Relaxed structures: amorphous SiO2/HfO2 with an oxide layer of 75% Be and 25% Ba

Each slab has the added oxide between SiO2 below and HfO2 above. Learned potentials melted, quenched and relaxed it. DFT then relaxed only its middle, for up to 12 steps.

A slab (Ba2Be6Hf24O104Si24), relaxed in r2SCAN:
160
Lattice="10.5 0 0 0 10.5 0 0 0 28" pbc="T T F"
O 10.209 9.089 5.263
O 5.078 9.391 5.328
O 7.659 10.104 5.254
O 9.969 1.146 5.351
O 5.818 1.536 5.368
O 4.571 6.675 5.444
O 2.568 8.235 5.464
O 1.618 2.688 5.614
Si 6.171 0 5.829
O 4.926 4.071 5.815
Si 9.177 10.267 5.784
O 2.42 5.132 5.855
Si 4.148 8.184 5.918
O 7.561 3.459 6.003
Si 1.2 8.951 5.977
O 1.77 10.483 5.989
Si 0.911 1.338 6.12
Si 6.017 2.934 6.207
Si 4.015 5.354 6.232
Si 1.333 4.062 6.448
O 10.188 4.301 6.455
Si 8.727 3.839 7.092
O 0.701 8.116 7.282
O 9.097 10.41 7.424
O 6.209 0.022 7.459
O 4.386 8.223 7.54
O 0.667 1.459 7.719
O 5.759 2.565 7.778
O 4.184 5.686 7.841
O 1.819 3.884 7.97
O 8.077 5.046 7.953
O 8.884 2.545 8.065
Si 9.695 1.157 8.31
Si 5.887 1.155 8.569
Si 4.749 7.035 8.601
O 6.361 6.863 8.811
Si 0.97 7.788 8.816
O 1.563 6.269 9.119
O 4.542 0.7 9.302
Si 7.212 5.542 9.279
Si 2.036 4.687 9.372
O 1.97 8.926 9.372
O 10.023 7.948 9.527
O 7.114 0.9 9.632
O 9.826 0.858 9.859
O 6.214 4.407 9.896
O 3.521 4.497 9.984
O 4.111 7.641 10.036
O 1.073 3.934 10.436
O 8.217 6.224 10.406
Si 2.978 8.697 10.62
Si 8.929 7.653 10.659
O 7.87 8.908 10.736
Si 4.846 4.052 10.848
Si 4.543 0.784 10.925
Si 7.297 10.433 10.938
O 4.673 2.39 11.15
O 3.397 10.158 11.254
Si 9.87 0.862 11.46
O 5.839 0.031 11.651
O 2.014 8.066 11.813
O 0.274 10.079 11.77
O 8.332 0.651 11.965
Si 0.76 3.6 11.987
O 10.415 2.199 12.118
O 9.88 7.567 12.077
O 5 4.856 12.178
Si 0.626 8.68 12.423
O 10.266 4.735 12.492
O 2.109 3.25 12.832
Be 10.019 6.106 13.141
O 0.729 8.864 14.009
O 8.776 5.918 14.087
O 4.328 2.317 14.188
Si 2.786 2.696 14.235
Be 9.184 4.409 14.224
O 0.667 6.382 14.434
Ba 5.36 4.845 14.515
Be 1.532 7.65 14.597
O 9.454 0.342 14.752
Ba 6.756 1.017 14.806
O 8.205 3.359 14.846
O 1.858 1.471 14.896
O 0.07 3.967 14.929
O 2.61 4.048 15.234
Be 1.192 5.028 15.213
Be 9.605 6.635 15.215
Be 10.12 9.464 15.195
O 2.794 7.792 15.35
Hf 10.229 2.046 15.364
O 9.242 8.162 15.637
O 0.699 9.802 16.587
O 6.271 2.904 16.651
O 9.257 5.796 16.658
O 6.599 9.011 16.713
O 1.423 5.66 16.849
O 6.725 5.82 16.819
Hf 2.341 0.552 16.897
O 3.969 5.648 16.942
O 8.984 2.187 16.959
O 1.048 2.329 17.039
Hf 8.002 4.009 16.955
Hf 7.912 7.51 17.059
Hf 2.862 7.371 17.216
O 3.678 9.603 17.343
O 3.675 2.044 17.356
Hf 2.746 3.962 17.391
Hf 5.475 9.218 18.334
Hf 5.438 2.437 18.385
Hf 0.051 5.808 18.362
Hf 5.419 5.754 18.433
O 9.428 7.667 18.436
Hf 0.033 9.39 18.493
Hf 10.263 2.202 18.574
O 9.408 4.103 18.551
O 4.331 7.489 18.614
O 9.374 0.407 18.795
O 1.541 0.486 18.825
O 6.18 0.581 18.775
O 4.228 4.071 18.796
O 1.468 7.58 18.758
O 6.803 4.05 18.854
O 1.459 4.141 18.928
O 6.801 7.543 18.879
O 0.35 2.309 20.54
O 5.601 2.312 20.544
O 0.355 5.812 20.543
O 5.604 5.81 20.543
O 0.353 9.314 20.543
O 5.603 9.313 20.545
O 2.878 2.311 20.742
O 8.129 2.31 20.74
O 2.882 5.809 20.741
O 8.132 5.811 20.738
O 2.881 9.311 20.741
O 8.13 9.311 20.747
Hf 1.768 0.56 21.026
Hf 7.018 0.561 21.029
Hf 1.768 4.061 21.027
Hf 7.017 4.061 21.027
Hf 1.77 7.561 21.027
Hf 7.019 7.56 21.029
Hf 4.353 2.31 22.131
Hf 9.605 2.309 22.128
Hf 4.356 5.809 22.13
Hf 9.604 5.809 22.128
Hf 4.355 9.311 22.13
Hf 9.608 9.309 22.131
O 0.403 0.561 22.5
O 5.651 0.562 22.502
O 0.4 4.06 22.498
O 5.651 4.059 22.5
O 0.402 7.562 22.499
O 5.652 7.559 22.501
O 3.21 0.561 22.553
O 8.462 0.562 22.555
O 3.209 4.061 22.556
O 8.46 4.061 22.551
O 3.211 7.561 22.552
O 8.461 7.558 22.555

A slab (Ba2Be6Hf24O104Si24), relaxed in r2SCAN:
160
Lattice="10.5 0 0 0 10.5 0 0 0 29" pbc="T T F"
O 7.376 3.233 5.489
O 6.539 0.26 5.897
Si 7.037 1.801 6.274
O 9.09 5.178 6.389
O 6.461 5.6 6.443
Si 7.638 4.477 6.53
O 8.537 1.467 6.802
O 4.227 7.091 6.903
O 10.352 9.984 6.859
O 5.668 2.308 7.014
O 6.605 8.215 6.962
O 0.634 2.072 7.082
O 10.481 7.232 7.117
Si 6.073 9.755 7.114
Si 5.798 6.813 7.272
O 4.453 9.65 7.251
Si 9.944 0.983 7.389
O 2.06 8.692 7.384
O 3.15 3.108 7.479
O 0.946 4.693 7.491
Si 10.15 5.696 7.515
Si 0.469 8.68 7.635
Si 3.575 8.362 7.721
Si 1.544 3.213 7.82
O 7.687 3.846 8.028
Si 4.573 2.698 8.14
O 6.627 10.364 8.53
O 5.784 6.479 8.88
O 9.738 0.863 8.989
O 9.519 5.755 9.008
O 4.537 1.378 9.096
O 5.279 3.87 9.055
O 0.088 8.867 9.216
O 3.736 7.984 9.31
O 1.504 2.949 9.408
Si 6.876 3.673 9.412
Si 5.978 0.838 9.661
O 6.971 2.12 9.897
Si 10.443 10.303 9.968
Si 4.769 6.999 10.112
O 1.457 0.348 10.223
Si 8.693 5.812 10.379
O 7.599 4.623 10.487
Si 1.874 1.862 10.648
O 4.06 5.793 10.812
O 8.048 7.225 10.885
O 5.796 0.103 11.062
O 5.356 8.031 11.237
O 9.496 10.245 11.264
O 3.261 2.012 11.401
Ba 1.984 5.105 11.568
O 9.682 5.758 11.729
O 0.763 2.293 11.806
Si 5.236 9.426 12.022
Si 8.7 6.993 12.404
O 3.797 9.941 12.617
Be 3.709 1.26 12.787
Si 9.55 9.909 12.839
O 9.521 8.29 12.906
Si 0.927 1.698 13.329
O 6.223 9.32 13.295
O 0.308 0.208 13.447
O 7.75 6.326 13.479
O 1.952 8.063 13.588
O 8.379 0.029 13.773
O 2.414 1.437 13.829
Be 3.03 9.16 13.79
O 4.757 1.808 13.877
O 1.161 5.536 14.028
O 0.233 2.909 14.189
O 5.208 7.155 14.524
Si 7.185 9.688 14.507
Be 6.688 6.727 14.626
Ba 8.151 3.811 14.698
Si 1.378 7.06 14.706
Be 3.367 2.297 14.859
Si 1.077 4.151 14.977
Be 5.077 1 15.122
O 2.565 3.635 15.187
O 7.734 8.354 15.241
O 3.662 9.183 15.253
O 0 7.479 15.443
O 6.473 0.263 15.564
Si 4.155 7.669 15.579
O 6.855 5.635 15.744
O 2.757 6.718 15.66
Be 9.033 7.711 15.927
O 10.398 4.607 15.989
O 3.991 1.449 16.153
O 4.648 7.37 17.157
O 8.696 6.961 17.319
O 8.609 1.634 17.465
O 1.371 1.659 17.51
Hf 3.099 0.428 17.629
O 8.398 4.395 17.629
O 8.624 9.623 17.555
O 1.421 9.654 17.585
Hf 6.934 0.311 17.709
O 1.648 4.43 17.736
O 4.97 4.664 17.657
Hf 6.821 5.681 17.662
O 1.416 6.866 17.744
O 5.019 10.021 17.742
Hf 10.307 5.609 17.824
Hf 3.169 5.803 17.864
Hf 10.271 0.482 17.998
O 6.508 1.978 18.77
O 3.42 1.954 18.971
O 6.671 7.249 18.984
Hf 4.946 8.469 19.048
Hf 1.541 3.011 19.08
Hf 8.458 3.026 19.062
Hf 4.974 3.289 19.145
Hf 1.461 8.302 19.124
Hf 8.525 8.25 19.076
O 3.334 7.179 19.334
O 10.228 1.895 19.425
O 10.161 7.138 19.407
O 10.22 4.387 19.484
O 3.19 9.709 19.512
O 6.848 9.736 19.507
O 6.758 4.415 19.576
O 3.26 4.467 19.602
O 10.241 9.683 19.578
O 1.498 3.291 21.216
O 4.992 3.291 21.215
O 8.495 3.296 21.21
O 1.492 8.542 21.213
O 5.001 8.543 21.211
O 8.491 8.544 21.213
O 1.494 0.567 21.413
O 4.997 0.567 21.406
O 8.495 0.572 21.397
O 1.497 5.816 21.408
O 4.995 5.819 21.404
O 8.494 5.819 21.406
Hf 3.246 4.702 21.7
Hf 6.744 4.703 21.695
Hf 10.245 4.705 21.696
Hf 3.244 9.954 21.696
Hf 6.747 9.951 21.695
Hf 10.242 9.954 21.697
Hf 1.495 2.04 22.8
Hf 4.997 2.036 22.797
Hf 8.495 2.038 22.792
Hf 1.495 7.288 22.796
Hf 4.996 7.288 22.796
Hf 8.494 7.288 22.797
O 3.247 0.889 23.223
O 6.749 0.887 23.22
O 10.24 0.89 23.223
O 3.244 3.33 23.174
O 6.743 3.329 23.166
O 10.243 3.332 23.167
O 3.247 6.14 23.224
O 6.743 6.138 23.223
O 10.245 6.14 23.222
O 3.245 8.581 23.165
O 6.744 8.58 23.171
O 10.24 8.581 23.168

A slab (Ba2Be6Hf24O104Si24), relaxed in r2SCAN:
160
Lattice="10.5 0 0 0 10.5 0 0 0 28" pbc="T T F"
O 6.931 1.698 5.184
O 6.355 4.455 5.413
O 7.755 9.486 5.408
O 8.863 3.273 5.533
O 6.727 7.056 5.683
Si 7.271 3.165 5.828
O 9.401 7.14 5.771
Si 6.895 0.259 5.985
O 0.881 2.665 6.021
O 5.298 10.439 5.987
O 4.234 6.1 6.098
Si 8.002 7.991 6.069
Si 5.842 5.8 6.229
O 1.516 6.285 6.236
O 3.029 1.208 6.605
O 3.01 3.944 6.628
Si 10.006 3.238 6.67
Si 2.876 5.554 6.821
Si 10.464 6.344 6.777
Si 2.219 2.569 6.94
O 10.113 4.796 7.116
Si 4.367 0.51 7.191
O 7.133 3.147 7.44
O 7.339 0.576 7.544
O 8.03 8.326 7.654
O 6.109 5.636 7.816
O 9.803 2.257 7.988
O 5.075 1.674 8.093
O 10.271 7.116 8.201
O 4.183 9.731 8.153
Si 6.678 1.872 8.311
O 2.779 5.827 8.421
O 1.797 2.549 8.519
Si 8.895 7.682 8.859
Si 0.338 2.506 9.269
Si 6.301 5.72 9.405
O 7.733 6.539 9.544
O 7.132 1.894 9.847
O 0.244 4.045 9.919
Si 3.269 6.266 9.868
Si 4.354 10.48 9.856
O 4.901 6.397 10.039
O 6.099 4.197 10.06
O 2.609 7.724 10.066
O 9.35 8.508 10.151
O 0.2 1.407 10.355
O 2.861 10.288 10.504
O 4.704 1.644 10.595
O 5.403 9.557 10.599
Si 6.031 2.692 10.732
O 2.503 5.231 10.896
Si 0.881 4.935 11.098
O 0.058 6.337 11.214
Si 2.419 8.875 11.16
Si 10.074 7.866 11.47
Be 5.246 8.603 11.748
O 0.891 8.852 11.697
O 6.326 2.876 12.315
O 3.593 8.443 12.298
O 0.81 4.052 12.495
O 6.211 7.784 12.545
Ba 0.059 0.925 12.658
O 9.068 8.01 12.718
Ba 3.464 2.474 12.987
O 6.88 5.4 12.992
Be 5.729 6.377 13.049
O 8.807 3.558 13.11
Be 7.598 7.733 13.195
O 2.384 0.372 13.434
Si 7.217 3.887 13.355
O 4.325 6.217 13.587
O 1.77 6.895 13.555
Si 3.259 7.396 13.657
Si 10.223 4.108 13.776
Be 3.409 10.055 14.121
O 4.799 0.324 14.219
Be 0.479 6.785 14.327
O 8.988 10.317 14.294
O 10.114 5.561 14.378
O 0.235 2.974 14.811
O 6.79 3.471 14.837
O 7.625 8.005 14.79
O 3.476 8.537 14.836
Si 9.015 8.842 14.917
O 10.428 8.07 15.08
Be 8.561 0.706 15.459
Si 5.598 0.394 15.571
O 7.081 1.008 15.647
O 5.538 9.53 16.488
O 9.331 1.328 16.622
O 8.836 9.294 16.581
O 4.923 1.437 16.681
Hf 6.979 3.046 16.797
O 8.804 3.897 16.817
O 1.979 4.128 16.766
O 1.853 6.858 16.809
O 5.32 6.967 16.846
O 1.906 1.618 16.915
Hf 0.196 2.919 16.904
O 5.155 4.038 16.853
O 1.787 9.34 16.892
O 8.831 6.833 17.028
Hf 3.501 8.139 16.986
Hf 7.103 7.994 17.09
Hf 0.166 8.077 17.211
Hf 3.501 2.955 17.359
Hf 1.81 0.241 18.346
Hf 8.884 0.281 18.324
Hf 8.826 5.346 18.348
Hf 1.841 5.496 18.344
Hf 5.29 5.525 18.344
Hf 5.4 0.218 18.419
O 7.013 4.379 18.449
O 3.717 9.593 18.416
O 0.126 4.34 18.456
O 7.121 9.544 18.484
O 7.072 1.63 18.559
O 10.494 9.58 18.595
O 3.559 6.906 18.747
O 0.066 1.629 18.79
O 3.553 4.36 18.792
O 0.173 6.846 18.833
O 7.005 6.867 18.81
O 3.635 1.595 18.877
O 1.837 0.484 20.469
O 5.339 0.484 20.469
O 8.835 0.478 20.466
O 1.831 5.733 20.467
O 5.338 5.735 20.464
O 8.84 5.728 20.465
O 1.838 3.009 20.658
O 5.337 3.01 20.655
O 8.837 3.004 20.661
O 1.837 8.259 20.658
O 5.337 8.261 20.656
O 8.838 8.255 20.658
Hf 0.087 1.89 20.95
Hf 3.585 7.145 20.948
Hf 7.086 7.142 20.946
Hf 3.587 1.893 20.95
Hf 7.086 1.891 20.951
Hf 0.086 7.139 20.951
Hf 1.837 4.477 22.049
Hf 5.337 4.478 22.046
Hf 8.837 4.476 22.049
Hf 5.338 9.727 22.049
Hf 8.837 9.724 22.049
Hf 1.837 9.726 22.051
O 0.085 0.516 22.421
O 3.587 0.518 22.421
O 7.087 0.518 22.425
O 0.084 5.766 22.426
O 3.585 5.769 22.417
O 7.086 5.769 22.417
O 0.088 3.325 22.476
O 3.587 3.328 22.475
O 7.084 3.328 22.476
O 0.087 8.575 22.477
O 3.588 8.576 22.477
O 7.086 8.576 22.473

A slab (Ba2Be6Hf24O104Si24), relaxed in r2SCAN:
160
Lattice="10.5 0 0 0 10.5 0 0 0 28" pbc="T T F"
O 0.493 5.216 5.113
O 2.573 7.153 5.301
O 10.473 7.84 5.556
O 10.097 2.412 5.717
Si 1.056 6.641 5.739
O 5.292 7.533 5.821
O 3.752 9.564 5.853
O 7.954 8.522 5.966
Si 0.107 3.94 6.105
O 7.368 5.939 6.181
Si 3.743 7.962 6.153
O 5.491 1.182 6.319
Si 6.806 7.455 6.436
O 10.063 10.273 6.443
Si 9.496 8.738 6.508
O 2.925 1.389 6.592
Si 4.159 0.345 6.745
Si 9.605 1.288 6.825
O 1.523 3.655 6.809
O 8.011 1.134 6.853
O 6.892 3.44 6.973
O 9.396 4.462 7.043
Si 7.82 4.749 7.206
Si 6.64 1.864 7.25
O 1.114 6.364 7.331
Si 2.595 2.684 7.483
O 3.295 7.754 7.718
O 3.906 3.559 7.802
O 6.683 7.696 8.048
O 9.544 8.254 8.069
O 10.08 1.79 8.319
O 5.128 5.672 8.27
O 4.412 10.347 8.281
Si 2.109 6.927 8.463
O 7.615 5.301 8.725
O 6.284 1.548 8.816
O 2.072 2.208 8.919
Si 4.027 4.717 8.923
Si 6.416 6.373 8.933
O 2.718 5.653 9.31
Si 5.23 0.542 9.524
Si 0.554 2.275 9.542
O 1.296 7.878 9.491
Si 10.11 8.17 9.579
O 0.177 3.735 10.138
O 9.913 9.614 10.223
O 4.036 1.361 10.304
O 4.344 4.013 10.345
O 6.254 6.655 10.483
O 9.45 7.07 10.467
O 6.005 10.28 10.682
O 0.505 1.233 10.773
Be 2.71 5.913 11.05
Si 4.498 2.622 11.261
Si 9.826 0.252 11.368
Be 6.858 0.954 11.439
O 3.799 6.918 11.385
O 8.383 0.845 11.613
Si 0.272 4.387 11.669
O 1.556 5.385 11.745
O 5.957 2.237 11.79
Si 5.336 6.573 11.795
Ba 2.867 9.609 11.773
Be 9.484 6.757 11.944
O 9.548 5.261 12.259
O 3.301 2.683 12.378
O 5.431 5.143 12.566
O 0.481 3.202 12.711
O 0.098 10.156 12.714
O 5.934 7.706 12.8
O 9.737 7.689 13.184
Si 10.018 9.121 13.908
O 3.612 0.658 13.974
Si 3.25 2.255 13.955
Be 0.459 2.49 13.965
O 3.76 8.351 14.051
Si 5.304 7.815 14.288
O 7.702 4.132 14.413
Hf 5.744 4.538 14.384
O 8.716 9.759 14.566
O 4.312 3.209 14.681
O 1.809 2.331 14.78
Ba 10.323 5.679 14.826
O 9.765 2.304 14.885
O 7.133 1.59 14.98
O 5.425 6.364 15.001
O 0.758 8.924 14.984
Si 8.247 2.77 15.12
O 5.92 9.086 15.146
Be 7.703 0.112 15.254
Hf 3.773 9.805 15.445
O 2.322 0.023 16.682
O 8.105 3.116 16.716
O 4.182 8.155 16.762
O 7.463 0.078 16.86
O 10.217 0.304 16.945
O 4.897 0.362 16.882
Hf 0.891 2.02 16.867
O 0.168 3.809 16.932
O 9.946 7.433 16.872
O 5.401 3.78 17.012
Hf 0.692 9.042 17.09
Hf 6.388 1.981 17.298
O 6.874 7.08 17.314
Hf 6.215 8.939 17.331
O 2.774 5.518 17.91
O 2.6 2.271 17.968
Be 6.426 5.75 18.011
Hf 3.892 3.935 18.341
Hf 3.553 0.343 18.437
Hf 9.229 3.817 18.416
Hf 3.539 7.28 18.442
Hf 8.834 0.22 18.498
O 7.771 5.223 18.468
Hf 8.781 7.121 18.461
O 2.261 8.816 18.482
O 7.705 8.985 18.742
O 7.663 1.901 18.797
O 10.334 1.996 18.824
O 4.948 1.948 18.888
O 5.122 5.673 18.894
O 4.929 9.137 18.932
O 10.192 9.077 18.904
O 10.181 5.572 18.973
O 9.097 3.792 20.548
O 9.095 7.291 20.549
O 3.845 0.294 20.556
O 9.096 0.291 20.552
O 3.846 3.798 20.558
O 3.845 7.294 20.559
O 6.375 0.29 20.742
O 6.376 3.79 20.744
O 1.125 0.29 20.756
O 1.127 3.789 20.753
O 1.126 7.292 20.754
O 6.372 7.288 20.75
Hf 0.013 2.04 21.038
Hf 5.261 2.04 21.034
Hf 0.013 5.54 21.034
Hf 5.258 5.538 21.041
Hf 0.012 9.039 21.037
Hf 5.261 9.04 21.036
Hf 2.6 0.29 22.144
Hf 7.846 0.288 22.134
Hf 2.598 3.79 22.145
Hf 7.849 3.788 22.133
Hf 2.598 7.29 22.146
Hf 7.849 7.287 22.135
O 3.896 2.043 22.51
O 9.144 2.043 22.508
O 3.895 5.541 22.52
O 9.144 5.537 22.505
O 3.897 9.043 22.515
O 9.145 9.036 22.509
O 1.453 2.04 22.57
O 6.702 2.038 22.557
O 1.452 5.541 22.565
O 6.703 5.536 22.563
O 1.454 9.041 22.569
O 6.704 9.041 22.558

A slab (Ba2Be6Hf24O104Si24), relaxed in r2SCAN:
160
Lattice="10.5 0 0 0 10.5 0 0 0 28" pbc="T T F"
O 1.396 0.926 5.164
O 4.021 1.155 5.206
O 2.792 8.955 5.211
O 6.609 2.054 5.359
O 0.823 3.657 5.47
Si 2.76 0.124 5.624
O 9.337 1.757 5.611
O 4.731 3.863 5.734
O 4.261 6.503 5.661
Si 0.438 2.083 5.854
Si 5.057 2.26 5.892
Si 2.963 7.455 6.042
O 1.676 6.366 6.059
O 9.622 5.495 6.271
Si 7.914 2.068 6.365
Si 0.707 5.04 6.408
Si 5.08 5.308 6.459
O 6.716 5.609 6.472
Si 8.201 5.135 7.041
O 8.079 3.522 7.069
O 2.84 0.066 7.243
O 0.707 1.94 7.436
O 5.08 1.998 7.505
O 3.342 8.028 7.519
O 7.493 1.018 7.555
O 5.368 9.921 7.818
O 1.086 4.467 7.92
O 4.499 5.243 7.989
Si 3.788 9.513 8.012
Si 6.01 0.874 8.234
O 8.447 5.785 8.498
Si 0.792 3.009 8.639
O 9.924 3.075 9.45
O 1.979 2.321 9.525
Si 4.115 4.954 9.536
O 3.472 9.784 9.588
O 6.262 0.874 9.815
O 4.539 3.41 9.945
O 9.002 10.445 9.903
O 2.562 4.69 10.093
Si 8.408 6.212 10.069
Si 2.99 3.096 10.493
O 6.871 6.262 10.475
O 8.95 7.735 10.454
Si 7.71 0.771 10.566
O 4.454 6.088 10.642
O 5.379 8.447 10.658
Si 9.307 3.345 10.926
O 9.021 4.978 10.921
O 7.964 2.332 10.982
Si 4.085 9.344 11.008
Si 8.914 9.261 11.084
Si 5.685 6.979 11.25
O 7.567 10.068 11.702
O 2.88 8.638 11.915
O 3.002 2.709 12.009
O 10.204 2.944 12.118
O 4.443 10.37 12.25
O 9.985 9.334 12.291
Ba 2.49 5.705 12.639
O 5.824 7.073 12.836
Si 3.242 9.659 13.225
Be 2.933 1.93 13.32
Ba 6.126 2.783 13.534
O 2.356 0.472 13.563
Be 10.149 2.717 13.671
O 4.616 4.973 13.683
Si 9.932 9.989 13.797
O 10.404 1.036 13.946
O 0.907 3.755 14.102
Si 5.719 6.033 14.161
O 7.109 5.243 14.364
O 3.45 8.703 14.46
O 8.533 9.639 14.536
O 3.694 2.392 14.551
O 8.819 3.084 14.594
O 0.696 9.354 14.677
Be 1.24 0.484 14.779
O 1.465 6.265 14.883
Be 8.323 4.556 15.115
Si 0.651 4.887 15.201
O 9.652 5.438 15.449
O 5.243 6.905 15.491
O 6.771 1.454 15.663
Be 4.19 8.334 15.789
Hf 1.218 7.874 16.097
O 1.609 1.111 16.183
Si 8.729 9.454 16.176
Hf 2.876 2.712 16.272
O 9.464 7.996 16.279
Hf 8.454 2.314 16.525
O 1.289 4.169 16.527
O 9.487 0.343 16.61
O 7.986 4.275 16.731
O 4.566 9.625 16.702
O 3.178 7.618 16.893
O 3.916 4.412 17.068
O 7.353 9.415 17.078
Hf 5.855 0.615 17.2
Hf 8.872 6.099 17.379
O 4.368 1.944 17.532
Hf 5.002 6.133 17.491
O 0.562 6.499 17.629
O 6.996 6.698 17.574
O 0.925 9.219 17.61
O 10.027 2.542 17.913
Hf 0.672 0.809 18.103
O 7.306 1.737 18.159
O 2.024 2.539 18.405
Hf 0.692 4.169 18.482
Hf 3.641 9.053 18.567
O 5.134 7.651 18.8
Hf 3.946 3.474 18.933
O 8.967 7.764 18.891
Hf 7.062 8.358 18.855
O 5.436 4.846 19.082
O 9.449 5.057 19.069
Hf 0.511 7.907 19.135
O 5.764 10.101 19.138
O 2.333 0.037 19.191
O 2.423 4.864 19.248
O 9.288 0.209 19.256
Be 8.094 1.214 19.313
O 2.399 7.851 19.451
O 0.518 1.331 20.81
O 4.028 1.331 20.812
O 7.517 1.331 20.812
O 0.522 6.582 20.809
O 4.026 6.58 20.811
O 7.52 6.581 20.811
O 4.024 4.05 21.001
O 0.522 4.051 20.999
O 7.526 4.051 21.003
O 0.518 9.302 21.013
O 4.022 9.301 21.01
O 7.516 9.3 21.011
Hf 2.274 5.165 21.288
Hf 5.774 5.168 21.288
Hf 9.274 5.165 21.289
Hf 2.27 10.413 21.294
Hf 5.77 10.418 21.299
Hf 9.266 10.414 21.296
Hf 0.52 2.578 22.393
Hf 4.022 2.579 22.394
Hf 7.522 2.579 22.396
Hf 0.519 7.824 22.399
Hf 4.02 7.825 22.399
Hf 7.517 7.825 22.4
O 2.27 1.279 22.766
O 5.771 1.283 22.775
O 9.267 1.28 22.769
O 2.271 3.721 22.812
O 5.773 3.725 22.814
O 9.275 3.723 22.818
O 2.27 6.526 22.765
O 5.771 6.528 22.769
O 9.271 6.528 22.767
O 2.27 8.968 22.822
O 5.767 8.972 22.828
O 9.266 8.969 22.823

A slab (Ba2Be6Hf24O104Si24), relaxed in r2SCAN:
160
Lattice="10.5 0 0 0 10.5 0 0 0 28" pbc="T T F"
O 1.267 0.123 5.179
O 0.49 7.967 5.284
O 6.557 0.323 5.374
O 2.345 2.781 5.351
O 9.202 10.196 5.42
O 3.813 0.568 5.491
O 9.549 5.747 5.672
Si 2.338 1.19 5.809
O 1.743 5.409 5.837
O 5.148 8.707 5.78
Si 0.176 9.542 5.751
O 7.135 4.186 5.997
Si 5.132 10.328 6.037
O 4.388 4.452 6.064
Si 0.481 6.482 6.069
O 7.004 6.656 6.093
Si 2.765 4.144 6.206
Si 7.849 10.387 6.304
Si 8.097 5.47 6.373
Si 6.256 7.944 6.712
Si 5.749 4.013 6.888
O 7.51 8.94 6.975
O 1.971 1.234 7.392
O 5.652 2.505 7.442
O 0.181 9.492 7.366
O 7.8 0.941 7.566
O 0.517 6.892 7.644
O 5.297 0.058 7.662
O 2.685 3.723 7.777
O 8.501 5.274 7.948
O 5.387 7.601 8.042
Si 6.307 1.23 8.213
O 5.978 4.854 8.278
Si 0.326 8.301 8.434
Si 2.272 2.344 8.522
Si 7.414 4.873 9.143
O 9.529 8.161 9.393
O 1.529 8.747 9.419
O 3.47 1.778 9.515
O 0.995 2.474 9.485
Si 4.925 8.247 9.479
O 4.031 9.653 9.714
O 5.982 1.089 9.799
O 7.886 3.485 9.791
Si 4.417 0.664 10.213
O 7.289 6.036 10.237
O 4.07 7.061 10.216
O 6.244 8.6 10.302
Be 7.133 7.435 10.678
Si 1.541 9.305 10.926
Si 0.741 1.906 10.978
Si 9.583 7.869 10.985
Be 8.451 2.982 11.15
O 1.6 0.44 11.182
O 9.691 1.734 11.263
O 10.196 6.408 11.304
O 0.07 9.013 11.631
Si 3.552 7.028 11.747
O 8.174 8.044 11.66
Ba 7.475 0.043 11.838
O 2.507 8.348 11.815
O 4.494 0.669 11.851
O 1.507 3.045 11.961
O 2.805 5.539 11.978
O 7.312 2.519 12.227
O 9.174 4.09 12.233
Si 9.655 5.572 12.577
Si 1.908 4.405 12.699
O 4.685 7.258 12.87
O 0.629 5.274 13.352
Si 4.42 0.509 13.498
O 8.546 6.196 13.534
Hf 7.792 3.569 13.736
O 3.233 1.555 14.028
O 3.897 9.578 13.969
Ba 1.368 9.92 14.096
O 5.828 0.869 14.162
O 2.484 4.062 14.244
O 6.278 4.808 14.223
Be 4.021 7.983 14.207
O 7.181 9.01 14.248
Hf 6.741 7.086 14.372
O 2.439 7.494 14.44
O 8.175 1.99 15.032
Si 3.118 2.743 15.152
Hf 1.684 5.966 15.189
O 9.083 4.341 15.418
O 4.989 7.345 15.384
Hf 7.148 0.136 15.542
Be 5.638 4.214 15.51
O 4.49 3.256 15.717
O 0.007 6.484 16.054
O 7.849 6.838 16.066
O 2.094 2.304 16.328
Si 9.063 5.761 16.27
O 8.917 9.869 16.324
O 1.228 9.559 16.489
O 2.976 5.812 16.65
O 6.6 4.313 16.693
Be 4.293 7.23 16.775
Be 10.274 9.385 16.766
Hf 8.37 3.03 16.962
O 6.417 9.281 17.016
O 6.837 1.586 17.084
O 3.663 8.582 17.51
O 10.013 2.2 17.721
O 8.794 5.105 17.741
O 5.022 6.533 18.072
O 10.184 8.613 18.132
Hf 8.213 8.886 18.109
Hf 1.35 1.989 18.219
Hf 1.733 8.826 18.314
Hf 6.701 5.333 18.408
Hf 3.35 5.301 18.533
Hf 5.738 2.142 18.638
Hf 5.246 9.157 18.613
O 4.672 0.464 18.711
O 4.875 3.947 18.699
O 2.187 3.646 18.926
O 1.979 0.193 18.958
O 7.428 3.398 18.988
O 7.421 7.245 18.966
O 2.308 6.992 19.059
O 7.453 10.381 19.084
O 0.907 1.858 20.641
O 6.153 1.863 20.647
O 0.898 5.362 20.645
O 6.15 5.357 20.632
O 0.9 8.852 20.647
O 6.153 8.853 20.64
O 3.431 1.856 20.84
O 8.679 1.86 20.835
O 3.424 5.357 20.834
O 8.677 5.36 20.844
O 3.428 8.855 20.835
O 8.678 8.861 20.848
Hf 2.315 0.106 21.126
Hf 7.566 0.11 21.131
Hf 2.314 3.607 21.124
Hf 7.563 3.61 21.125
Hf 2.31 7.107 21.129
Hf 7.565 7.109 21.125
Hf 4.899 1.857 22.229
Hf 10.15 1.859 22.224
Hf 4.901 5.356 22.217
Hf 10.148 5.359 22.232
Hf 4.899 8.854 22.222
Hf 10.151 8.858 22.234
O 0.944 0.109 22.597
O 6.192 0.106 22.598
O 0.943 3.61 22.597
O 6.193 3.614 22.597
O 0.942 7.109 22.607
O 3.752 7.107 22.649
O 6.192 7.104 22.593
O 3.753 0.105 22.653
O 9.004 0.115 22.659
O 3.752 3.608 22.65
O 9.001 3.607 22.654
O 9.001 7.11 22.659
